Relaxed structures from a DFT study of Al(OiPr)3 adsorbed on hydroxylated α-Al2O3(0001), with 15.3 bridging OH per nm²

They can include metastable forms and reference structures, such as a clean host or a free molecule. Learned potentials proposed many of the starting structures, and made any amorphous part.

The free adsorbate (AlC9H21O3), relaxed in r2SCAN+rVV10:
34
AlC9H21O3
Al -0.002 -0.001 0
C 3.122 -1.189 -0.581
C 2.769 0.289 -0.59
C 3.165 0.976 0.706
O 1.382 0.465 -0.839
H 2.813 -1.659 -1.516
H 4.198 -1.334 -0.462
H 2.614 -1.688 0.249
H 3.294 0.774 -1.423
H 4.243 0.909 0.871
H 2.887 2.031 0.678
H 2.658 0.501 1.55
C -1.496 0.368 -3.019
C -1.95 1.095 -1.764
C -1.451 2.53 -1.727
O -1.525 0.394 -0.604
H -1.855 -0.662 -3.012
H -0.404 0.36 -3.071
H -1.879 0.859 -3.916
H -3.047 1.1 -1.734
H -1.832 3.099 -2.578
H -1.777 3.023 -0.81
H -0.358 2.546 -1.765
C -1.657 -0.256 2.944
C -0.821 -1.38 2.355
C -1.681 -2.432 1.676
O 0.136 -0.86 1.443
H -2.242 0.226 2.156
H -1.014 0.492 3.412
H -2.347 -0.636 3.7
H -0.248 -1.856 3.161
H -2.372 -2.891 2.387
H -2.267 -1.975 0.874
H -1.056 -3.218 1.25

A slab (Al50C9H42O87), relaxed in r2SCAN+rVV10 with the first 35 atoms held:
188
Lattice="12.5758 0 0 -6.2879 10.891 0 0 0 31" pbc="T T F"
Al 0.001 0 5
Al 8.085 1.556 5
Al 3.594 3.112 5
Al -0.897 4.668 5
Al 7.187 6.224 5
Al 2.696 7.78 5
Al -1.796 9.335 5
O 11.002 0.59 5.137
O 1.299 1.069 5.137
O 3.871 1.453 5.137
O 6.511 2.146 5.137
O 9.383 2.625 5.137
O -0.621 3.009 5.137
O 2.019 3.702 5.137
O 4.892 4.181 5.137
O 7.464 4.565 5.137
O -2.472 5.258 5.137
O 0.401 5.737 5.137
O 2.972 6.121 5.137
O 5.612 6.814 5.137
O -4.091 7.293 5.137
O -1.519 7.677 5.137
O 1.121 8.369 5.137
O 3.994 8.848 5.137
O 6.565 9.233 5.137
O -3.37 9.925 5.137
O -0.498 10.404 5.137
O 2.074 10.789 5.137
Al 5.391 1.038 6.002
Al 0.899 2.594 6.002
Al 8.984 4.149 6.002
Al 4.492 5.705 6.002
Al 0.001 7.261 6.002
Al -4.49 8.817 6.002
Al 3.594 10.373 6.002
Al 2.699 0.52 6.28
Al 10.779 2.076 6.279
Al 6.288 3.631 6.28
Al 1.798 5.188 6.284
Al -2.693 6.743 6.281
Al 5.39 8.297 6.282
Al 0.899 9.853 6.282
O 4.276 0.064 7.281
O 6.788 0.558 7.275
O 9.601 0.933 7.283
O -0.216 1.62 7.278
O 2.297 2.113 7.278
O 5.104 2.488 7.278
O 7.864 3.179 7.274
O 10.382 3.671 7.277
O 0.611 4.041 7.283
O 3.378 4.734 7.28
O 5.89 5.228 7.278
O 8.698 5.602 7.279
O -1.113 6.288 7.28
O 1.4 6.78 7.281
O 4.209 7.159 7.281
O 6.972 7.845 7.279
O -3.091 8.338 7.278
O -0.281 8.71 7.279
O 2.482 9.4 7.282
O 4.992 9.899 7.281
O -4.771 10.269 7.279
Al 0.007 0.001 8.132
Al 8.078 1.555 8.146
Al 3.595 3.111 8.153
Al -0.901 4.669 8.158
Al 7.184 6.224 8.152
Al 2.698 7.778 8.159
Al -1.79 9.331 8.153
Al 5.384 1.035 8.614
Al 0.901 2.599 8.607
Al 8.975 4.161 8.603
Al 4.489 5.706 8.615
Al 0.003 7.254 8.617
Al -4.485 8.813 8.611
Al 3.592 10.374 8.615
O 9.174 2.523 9.437
O 6.555 9.448 9.443
O 8.359 0.12 9.457
O 11.203 0.493 9.487
O 1.11 0.971 9.476
O 3.868 1.673 9.469
O 6.69 2.028 9.469
O -0.635 3.203 9.469
O 2.212 3.589 9.46
O 4.71 4.073 9.463
O 7.462 4.79 9.463
O -2.284 5.141 9.465
O 0.214 5.618 9.469
O 2.976 6.347 9.471
O 5.797 6.703 9.47
O 8.304 7.186 9.467
O -1.515 7.895 9.466
O 1.31 8.256 9.469
O 3.814 8.752 9.477
O -3.18 9.809 9.467
O -0.68 10.295 9.465
Al 10.72 2.087 10.338
Al 2.712 0.509 10.41
Al 6.288 3.626 10.387
Al 1.804 5.184 10.41
Al -2.686 6.733 10.388
Al 5.391 8.293 10.402
Al 0.903 9.85 10.386
Al 8.063 1.57 10.723
Al 3.577 3.132 10.723
Al -0.902 4.676 10.743
Al 7.168 6.243 10.721
Al 2.676 7.798 10.736
Al -1.812 9.35 10.726
Al 6.299 10.867 10.678
O 9.628 1.116 11.531
H 0.467 2.178 11.485
O 0.644 4.215 11.529
O -4.748 10.417 11.529
O 6.948 0.443 11.618
O 2.434 2.006 11.601
O 5.114 2.652 11.569
O 7.664 3.099 11.617
O -2.039 3.53 11.561
H 8.4 3.733 11.622
O 3.184 4.652 11.626
O 6.04 5.112 11.607
O 8.707 5.763 11.577
O -1.32 6.2 11.633
O 1.542 6.674 11.6
O 4.221 7.343 11.583
O 6.771 7.768 11.621
O -2.93 8.214 11.619
H 7.519 8.39 11.645
O -0.269 8.879 11.57
O 2.28 9.33 11.627
O 5.173 9.811 11.631
H 3.031 9.949 11.637
O -2.203 10.875 11.627
H 4.836 0.601 11.654
O -0.271 1.562 11.72
H 3.938 5.263 11.659
H -0.555 6.801 11.653
H 7.347 0.149 12.441
H 6.42 4.833 12.443
H -2.513 7.923 12.434
H 9.816 1.333 12.466
H 2.742 1.757 12.477
H 5.268 2.906 12.479
H 10.511 3.348 12.504
H 0.808 4.022 12.466
H 8.85 6.069 12.473
H 1.836 6.359 12.458
H 4.379 7.609 12.489
H -0.105 9.136 12.477
H 5.577 9.571 12.472
H -4.767 10.608 12.478
Al -0.286 1.598 13.552
O 10.599 1.747 13.939
H 0.097 5.699 13.861
O 0.494 0.117 14
O 0.539 3.058 14.021
H 2.839 10.404 14.093
H -3.102 10.887 14.102
H 7.978 1.862 14.155
H -4.469 8.745 14.162
H 1.672 5.348 14.616
C 0.588 5.334 14.766
C 2.673 0.348 15.005
H 2.586 1.436 14.96
H 4.344 10.183 14.99
C 3.375 10.687 15.005
C 9.853 1.305 15.064
C 8.53 2.051 15.08
H 8.702 3.128 15.146
C 0.142 3.914 15.081
C -4.917 9.088 15.1
C -4.997 10.606 15.101
H -0.958 3.906 15.163
H 6.662 8.649 15.176
H 0.344 6.012 15.587
H 3.287 0.087 15.871
H 7.915 1.744 15.929
H -4.312 8.725 15.933
H 2.808 10.329 15.867
H 0.814 0.043 16.038
H 10.408 1.554 15.982
C 0.726 3.422 16.397
H 1.818 3.438 16.351
H 0.411 2.395 16.6
H 0.404 4.048 17.232

A slab (Al50C9H42O87), relaxed in r2SCAN+rVV10 with the first 35 atoms held:
188
Lattice="12.5758 0 0 -6.2879 10.891 0 0 0 31" pbc="T T F"
Al 0.001 0 5
Al 8.085 1.556 5
Al 3.594 3.112 5
Al -0.897 4.668 5
Al 7.187 6.224 5
Al 2.696 7.78 5
Al -1.796 9.335 5
O 11.002 0.59 5.137
O 1.299 1.069 5.137
O 3.871 1.453 5.137
O 6.511 2.146 5.137
O 9.383 2.625 5.137
O -0.621 3.009 5.137
O 2.019 3.702 5.137
O 4.892 4.181 5.137
O 7.464 4.565 5.137
O -2.472 5.258 5.137
O 0.401 5.737 5.137
O 2.972 6.121 5.137
O 5.612 6.814 5.137
O -4.091 7.293 5.137
O -1.519 7.677 5.137
O 1.121 8.369 5.137
O 3.994 8.848 5.137
O 6.565 9.233 5.137
O -3.37 9.925 5.137
O -0.498 10.404 5.137
O 2.074 10.789 5.137
Al 5.391 1.038 6.002
Al 0.899 2.594 6.002
Al 8.984 4.149 6.002
Al 4.492 5.705 6.002
Al 0.001 7.261 6.002
Al -4.49 8.817 6.002
Al 3.594 10.373 6.002
Al 2.697 0.519 6.281
Al 10.779 2.073 6.282
Al 6.289 3.63 6.282
Al 1.8 5.187 6.28
Al -2.695 6.744 6.279
Al 5.389 8.299 6.28
Al 0.899 9.855 6.283
O 4.277 0.064 7.28
O 6.79 0.557 7.282
O 9.598 0.935 7.282
O -0.216 1.623 7.279
O 2.298 2.115 7.278
O 5.109 2.487 7.279
O 7.871 3.176 7.282
O 10.381 3.676 7.282
O 0.618 4.046 7.279
O 3.378 4.731 7.281
O 5.889 5.226 7.275
O 8.702 5.6 7.282
O -1.113 6.287 7.278
O 1.398 6.78 7.28
O 4.206 7.155 7.278
O 6.965 7.847 7.273
O -3.092 8.339 7.276
O -0.286 8.709 7.282
O 2.479 9.402 7.28
O 4.991 9.896 7.278
O -4.777 10.269 7.278
Al -0.892 4.668 8.136
Al 7.18 6.223 8.144
Al 12.573 0.002 8.151
Al 8.086 1.554 8.16
Al 3.599 3.107 8.153
Al 2.696 7.779 8.152
Al -1.798 9.335 8.158
Al 5.393 1.03 8.617
Al 0.903 2.59 8.611
Al 8.981 4.149 8.616
Al 4.485 5.702 8.614
Al 0.003 7.266 8.608
Al -4.499 8.829 8.601
Al 3.589 10.374 8.616
O -0.631 3.227 9.446
O 8.273 7.19 9.433
O 8.364 0.122 9.475
O 11.185 0.478 9.472
O 1.116 0.962 9.464
O 3.874 1.673 9.464
O 6.699 2.032 9.47
O 9.202 2.526 9.475
O 2.208 3.587 9.466
O 4.709 4.073 9.467
O 7.46 4.787 9.459
O -2.274 5.165 9.488
O 0.208 5.636 9.481
O 2.97 6.341 9.466
O 5.791 6.696 9.469
O -1.529 7.871 9.464
O 1.314 8.259 9.46
O 3.812 8.741 9.464
O 6.563 9.457 9.463
O -3.183 9.809 9.461
O -0.685 10.286 9.47
Al -2.756 6.76 10.331
Al 2.704 0.511 10.386
Al 10.779 2.07 10.404
Al 6.292 3.625 10.39
Al 1.813 5.176 10.407
Al 5.391 8.293 10.386
Al 0.902 9.85 10.414
Al 12.557 0.019 10.72
Al 8.066 1.574 10.738
Al 3.576 3.129 10.726
Al -0.893 4.645 10.685
Al 7.163 6.233 10.721
Al 2.68 7.799 10.718
Al -1.804 9.346 10.743
O 0.636 4.197 11.539
O 8.727 5.787 11.539
H -0.411 6.816 11.522
O -2.944 8.198 11.543
O -0.262 8.892 11.54
O 6.927 0.452 11.599
O 9.611 1.115 11.587
O -0.413 1.543 11.62
O 2.451 1.993 11.611
H 0.337 2.163 11.638
O 5.116 2.658 11.573
O 7.668 3.104 11.631
O -2.031 3.583 11.61
H 8.418 3.723 11.649
O 3.179 4.652 11.629
O 6.052 5.109 11.623
O 1.528 6.674 11.581
O 4.217 7.318 11.569
O 6.77 7.766 11.619
H 7.514 8.392 11.61
O 2.286 9.315 11.631
O 5.144 9.777 11.609
O -4.768 10.43 11.574
O -2.226 10.868 11.631
H 4.828 0.575 11.664
H 3.928 5.27 11.662
O -1.172 6.221 11.742
H 3.037 9.931 11.661
H 2.854 1.711 12.436
H 6.464 4.818 12.441
H 5.534 9.496 12.44
H 7.197 0.152 12.469
H 9.769 1.391 12.49
H 5.277 2.928 12.477
H -1.662 3.391 12.478
H 0.667 4.33 12.493
H 8.864 6.047 12.469
H 1.798 6.428 12.469
H 4.378 7.571 12.477
H -2.902 7.962 12.476
H -0.098 8.69 12.474
H -4.609 10.731 12.469
Al -1.224 6.251 13.575
O -2.901 6.587 13.913
H -4.391 8.838 13.938
O -0.607 4.696 14.025
O -0.237 7.617 13.985
H -0.876 2.073 14.076
H 1.508 9.614 14.084
H 7.059 6.637 14.277
H 2.451 7.357 14.277
H -2.778 9.137 14.617
H 10.195 2.802 14.693
C -3.745 8.663 14.803
C -1.329 2.596 14.923
H -0.015 10.052 14.898
C -3.575 7.166 15.02
C 0.898 9.458 14.98
H 1.581 6.067 15.135
C 1.825 7.131 15.145
C 0.56 7.979 15.091
C -0.603 3.907 15.195
C 7.659 6.469 15.177
H 7.799 5.394 15.309
H 0.445 3.677 15.441
H -4.203 9.133 15.677
H 11.281 1.937 15.793
H -2.979 7.01 15.931
H 1.462 9.802 15.85
H 7.109 6.858 16.037
H 2.407 7.347 16.044
H -0.01 7.82 16.022
H -2.279 4.845 16.172
C -1.222 4.648 16.37
H -0.713 5.601 16.538
H -1.151 4.062 17.289

A slab (Al50C9H42O87), relaxed in r2SCAN+rVV10 with the first 35 atoms held:
188
Lattice="12.5758 0 0 -6.2879 10.891 0 0 0 31" pbc="T T F"
Al 0.001 0 5
Al 8.085 1.556 5
Al 3.594 3.112 5
Al -0.897 4.668 5
Al 7.187 6.224 5
Al 2.696 7.78 5
Al -1.796 9.335 5
O 11.002 0.59 5.137
O 1.299 1.069 5.137
O 3.871 1.453 5.137
O 6.511 2.146 5.137
O 9.383 2.625 5.137
O -0.621 3.009 5.137
O 2.019 3.702 5.137
O 4.892 4.181 5.137
O 7.464 4.565 5.137
O -2.472 5.258 5.137
O 0.401 5.737 5.137
O 2.972 6.121 5.137
O 5.612 6.814 5.137
O -4.091 7.293 5.137
O -1.519 7.677 5.137
O 1.121 8.369 5.137
O 3.994 8.848 5.137
O 6.565 9.233 5.137
O -3.37 9.925 5.137
O -0.498 10.404 5.137
O 2.074 10.789 5.137
Al 5.391 1.038 6.002
Al 0.899 2.594 6.002
Al 8.984 4.149 6.002
Al 4.492 5.705 6.002
Al 0.001 7.261 6.002
Al -4.49 8.817 6.002
Al 3.594 10.373 6.002
Al 2.698 0.52 6.28
Al 10.78 2.076 6.278
Al 6.286 3.633 6.28
Al 1.799 5.187 6.284
Al -2.693 6.742 6.28
Al 5.39 8.297 6.282
Al 0.899 9.852 6.281
O 4.276 0.063 7.28
O 6.786 0.558 7.277
O 9.598 0.932 7.283
O -0.214 1.618 7.278
O 2.3 2.111 7.281
O 5.104 2.486 7.279
O 7.862 3.18 7.272
O 10.383 3.67 7.274
O 0.615 4.04 7.282
O 3.377 4.735 7.28
O 5.89 5.23 7.276
O 8.699 5.602 7.277
O -1.111 6.286 7.281
O 1.4 6.781 7.282
O 4.208 7.161 7.281
O 6.972 7.847 7.279
O -3.091 8.337 7.277
O -0.282 8.711 7.28
O 2.479 9.402 7.284
O 4.99 9.899 7.282
O -4.771 10.27 7.279
Al 0.007 -0.001 8.136
Al 8.075 1.559 8.14
Al -1.793 9.33 8.149
Al 3.596 3.115 8.16
Al -0.897 4.663 8.158
Al 7.183 6.225 8.155
Al 2.698 7.778 8.161
Al 5.384 1.037 8.611
Al 0.909 2.595 8.609
Al 8.976 4.164 8.599
Al 4.488 5.71 8.618
Al 0.004 7.247 8.616
Al -4.489 8.811 8.61
Al 3.589 10.376 8.616
O 9.178 2.521 9.424
O 6.555 9.453 9.446
O 8.348 0.124 9.464
O 11.201 0.496 9.486
O 1.114 0.969 9.484
O 3.876 1.659 9.477
O 6.686 2.036 9.473
O -0.625 3.2 9.466
O 2.219 3.578 9.465
O 4.71 4.073 9.457
O 7.465 4.798 9.456
O -2.279 5.135 9.459
O 0.221 5.613 9.471
O 2.974 6.353 9.471
O 5.796 6.712 9.467
O 8.305 7.185 9.466
O -1.519 7.886 9.462
O 1.305 8.257 9.469
O 3.806 8.757 9.479
O -3.183 9.803 9.466
O -0.688 10.296 9.471
Al 10.722 2.088 10.332
Al 2.716 0.503 10.414
Al 6.291 3.66 10.394
Al 1.816 5.175 10.409
Al -2.686 6.714 10.388
Al 5.386 8.299 10.405
Al 0.891 9.851 10.375
Al 8.073 1.588 10.706
Al 3.61 3.114 10.738
Al -0.894 4.669 10.743
Al 7.172 6.255 10.73
Al 2.666 7.807 10.742
Al -1.83 9.309 10.717
Al -6.275 10.874 10.685
O 9.615 1.112 11.53
H 0.452 2.197 11.508
O 10.536 3.526 11.542
O 0.649 4.202 11.542
O -4.748 10.421 11.541
O 6.893 0.504 11.628
O 2.472 1.99 11.611
O 5.147 2.782 11.638
O 7.686 3.116 11.597
H 8.42 3.752 11.604
O 3.196 4.653 11.601
O 6.024 5.147 11.576
H 3.962 5.25 11.64
O 8.709 5.75 11.57
O -1.319 6.188 11.63
O 1.541 6.671 11.609
O 4.211 7.36 11.586
O 6.771 7.781 11.621
O -2.946 8.187 11.609
H 7.516 8.406 11.64
O -0.272 8.889 11.557
O 2.251 9.354 11.625
O 5.162 9.819 11.618
H 3.002 9.972 11.648
H 4.908 0.402 11.666
O -0.276 1.564 11.729
H -0.548 6.78 11.662
O -2.219 10.818 11.652
H 5.568 1.959 11.897
H 6.245 4.789 12.438
H -2.566 7.916 12.448
H 7.285 0.21 12.457
H 9.77 1.357 12.464
H 2.786 1.743 12.485
H 10.55 3.297 12.477
H 0.803 4.06 12.49
H 8.865 6.024 12.474
H 1.85 6.354 12.461
H 4.381 7.604 12.496
H -0.081 9.06 12.478
H 5.55 9.609 12.475
H -4.733 10.583 12.494
Al -0.32 1.603 13.564
O 10.564 1.866 13.883
H 2.836 4.397 13.927
O 0.395 0.092 14.013
O 0.608 2.993 14.037
H 7.926 2.014 14.135
H 9.16 4.163 14.066
H 7.208 8.376 14.089
H -3.948 9.319 14.567
H -1.821 4.318 14.836
H 4.871 9.185 14.812
C 9.761 3.878 14.936
C 2.368 4.349 14.912
C -4.937 8.984 14.89
H 8.57 0.626 15.047
C 8.479 1.715 15.031
H 2.281 2.208 14.956
C 9.855 2.361 15.01
H 1.687 5.2 15.023
C 1.583 3.057 15.061
C -5.827 10.183 15.177
C 5.352 9.761 15.609
H 3.143 4.428 15.677
H 9.283 4.285 15.83
H -4.82 8.363 15.78
H 4.727 10.632 15.814
H 7.909 2.03 15.908
H 10.397 2.086 15.928
H -5.37 10.766 15.992
C 0.914 2.959 16.426
H 0.346 2.029 16.517
H 5.388 9.141 16.508
H 0.222 3.795 16.559
H 1.65 2.983 17.233

A slab (Al50C9H42O87), relaxed in r2SCAN+rVV10 with the first 35 atoms held:
188
Lattice="12.5758 0 0 -6.2879 10.891 0 0 0 31" pbc="T T F"
Al 0.001 0 5
Al 8.085 1.556 5
Al 3.594 3.112 5
Al -0.897 4.668 5
Al 7.187 6.224 5
Al 2.696 7.78 5
Al -1.796 9.335 5
O 11.002 0.59 5.137
O 1.299 1.069 5.137
O 3.871 1.453 5.137
O 6.511 2.146 5.137
O 9.383 2.625 5.137
O -0.621 3.009 5.137
O 2.019 3.702 5.137
O 4.892 4.181 5.137
O 7.464 4.565 5.137
O -2.472 5.258 5.137
O 0.401 5.737 5.137
O 2.972 6.121 5.137
O 5.612 6.814 5.137
O -4.091 7.293 5.137
O -1.519 7.677 5.137
O 1.121 8.369 5.137
O 3.994 8.848 5.137
O 6.565 9.233 5.137
O -3.37 9.925 5.137
O -0.498 10.404 5.137
O 2.074 10.789 5.137
Al 5.391 1.038 6.002
Al 0.899 2.594 6.002
Al 8.984 4.149 6.002
Al 4.492 5.705 6.002
Al 0.001 7.261 6.002
Al -4.49 8.817 6.002
Al 3.594 10.373 6.002
Al 2.699 0.519 6.279
Al 10.779 2.076 6.279
Al 6.288 3.631 6.28
Al 1.797 5.188 6.284
Al -2.693 6.743 6.281
Al 5.39 8.297 6.281
Al 0.899 9.853 6.282
O 4.276 0.064 7.281
O 6.788 0.558 7.276
O 9.601 0.933 7.283
O -0.216 1.62 7.278
O 2.296 2.113 7.278
O 5.104 2.488 7.278
O 7.864 3.179 7.274
O 10.382 3.671 7.277
O 0.611 4.042 7.283
O 3.378 4.734 7.279
O 5.89 5.228 7.277
O 8.698 5.601 7.279
O -1.113 6.288 7.281
O 1.4 6.781 7.282
O 4.209 7.159 7.281
O 6.972 7.845 7.279
O -3.091 8.338 7.278
O -0.281 8.711 7.279
O 2.482 9.4 7.282
O 4.992 9.899 7.28
O -4.771 10.269 7.278
Al 0.007 0.001 8.131
Al 8.078 1.556 8.146
Al 3.594 3.111 8.15
Al -0.901 4.669 8.161
Al 7.184 6.224 8.151
Al 2.697 7.778 8.159
Al -1.79 9.331 8.154
Al 5.384 1.035 8.614
Al 0.901 2.599 8.608
Al 8.976 4.161 8.603
Al 4.489 5.706 8.614
Al 0.003 7.255 8.618
Al -4.486 8.812 8.61
Al 3.591 10.373 8.615
O 9.175 2.523 9.439
O 6.554 9.445 9.443
O 8.361 0.121 9.459
O 11.2 0.493 9.486
O 1.107 0.967 9.476
O 3.866 1.673 9.468
O 6.69 2.03 9.467
O -0.633 3.204 9.471
O 2.213 3.593 9.455
O 4.711 4.073 9.462
O 7.462 4.788 9.464
O -2.283 5.141 9.465
O 0.214 5.62 9.471
O 2.976 6.348 9.471
O 5.797 6.7 9.47
O 8.303 7.184 9.466
O -1.516 7.897 9.465
O 1.31 8.257 9.47
O 3.814 8.751 9.476
O -3.182 9.809 9.467
O -0.681 10.296 9.466
Al 10.724 2.09 10.338
Al 2.712 0.508 10.409
Al 6.287 3.624 10.388
Al 1.804 5.188 10.409
Al -2.685 6.734 10.387
Al 5.391 8.289 10.405
Al 0.902 9.852 10.39
Al 8.064 1.569 10.723
Al 3.577 3.133 10.716
Al -0.9 4.679 10.749
Al 7.169 6.239 10.721
Al 2.678 7.802 10.736
Al -1.813 9.352 10.727
Al 6.291 10.857 10.675
O 9.631 1.122 11.54
H 0.503 2.118 11.496
O 0.646 4.244 11.538
O -4.753 10.417 11.528
O 6.945 0.444 11.611
O 2.415 2.014 11.577
O 5.109 2.651 11.569
O 7.664 3.096 11.622
O -2.03 3.529 11.565
H 8.398 3.733 11.623
O 3.187 4.652 11.625
O 6.04 5.109 11.607
O 8.708 5.759 11.575
O -1.327 6.205 11.629
O 1.545 6.681 11.603
O 4.222 7.337 11.584
O 6.773 7.762 11.621
O -2.936 8.217 11.617
H 7.522 8.382 11.641
O -0.272 8.881 11.572
O 2.281 9.332 11.629
O 5.165 9.803 11.623
H 3.031 9.951 11.64
O -2.212 10.876 11.629
H 4.823 0.606 11.663
O -0.273 1.545 11.72
H 3.942 5.263 11.655
H -0.561 6.804 11.66
H 7.331 0.168 12.446
H 0.844 3.927 12.433
H 6.422 4.831 12.442
H -2.525 7.925 12.435
H 9.792 1.373 12.467
H 2.649 1.819 12.488
H 5.258 2.909 12.478
H 10.509 3.358 12.51
H 8.859 6.058 12.472
H 1.85 6.359 12.454
H 4.386 7.611 12.486
H -0.106 9.14 12.478
H 5.553 9.602 12.485
H -4.75 10.566 12.481
Al -0.305 1.553 13.549
O 0.744 2.883 13.93
O 10.604 1.838 13.977
H 0.071 5.493 13.98
H 2.548 10.729 14.032
O -6 10.886 14.02
H -3.342 10.453 14.14
H 7.997 1.406 14.175
H 2.534 4.737 14.285
H 7.581 8.476 14.252
C 8.627 0.679 14.699
H -1.208 4.521 14.702
C -0.197 4.902 14.859
H 2.532 1.062 14.99
C 0.784 3.752 15.049
C -3.812 10.863 15.04
C 9.922 1.353 15.128
C -5.265 10.416 15.137
C 2.21 4.255 15.212
C 7.189 8.902 15.18
H 6.142 8.607 15.27
H 2.891 3.424 15.408
H 8.077 0.304 15.565
H 10.553 0.601 15.629
H 9.054 3.262 15.597
H -0.205 5.557 15.733
H -3.24 10.527 15.908
H 0.501 3.195 15.958
H 2.287 4.968 16.035
H -4.834 8.484 16.024
C 9.663 2.5 16.089
H -5.698 10.832 16.062
H 10.599 2.963 16.406
H 9.132 2.153 16.978

The free adsorbate (AlC9H21O3), relaxed in r2SCAN+rVV10:
34
AlC9H21O3
Al 0.004 0.017 0.13
C -2.776 -1.518 -1.068
C -2.723 -0.754 0.245
C -4.018 -0.017 0.53
O -1.668 0.199 0.215
H -1.837 -2.048 -1.24
H -3.584 -2.253 -1.061
H -2.948 -0.824 -1.894
H -2.534 -1.468 1.059
H -4.855 -0.713 0.598
H -3.945 0.533 1.468
H -4.222 0.697 -0.271
C 2.062 3.487 -0.207
C 0.746 2.766 0.02
C 0.089 3.171 1.329
O 1.001 1.367 0.007
H 2.516 3.164 -1.144
H 2.754 3.261 0.607
H 1.911 4.567 -0.246
H 0.062 3.007 -0.806
H -0.113 4.244 1.349
H -0.857 2.643 1.462
H 0.749 2.929 2.165
C 2.002 -3.494 0.352
C 2.013 -1.997 0.103
C 2.614 -1.647 -1.248
O 0.674 -1.525 0.182
H 1.416 -3.994 -0.422
H 1.55 -3.715 1.32
H 3.015 -3.898 0.339
H 2.608 -1.51 0.889
H 3.644 -2.003 -1.323
H 2.03 -2.111 -2.046
H 2.617 -0.565 -1.397
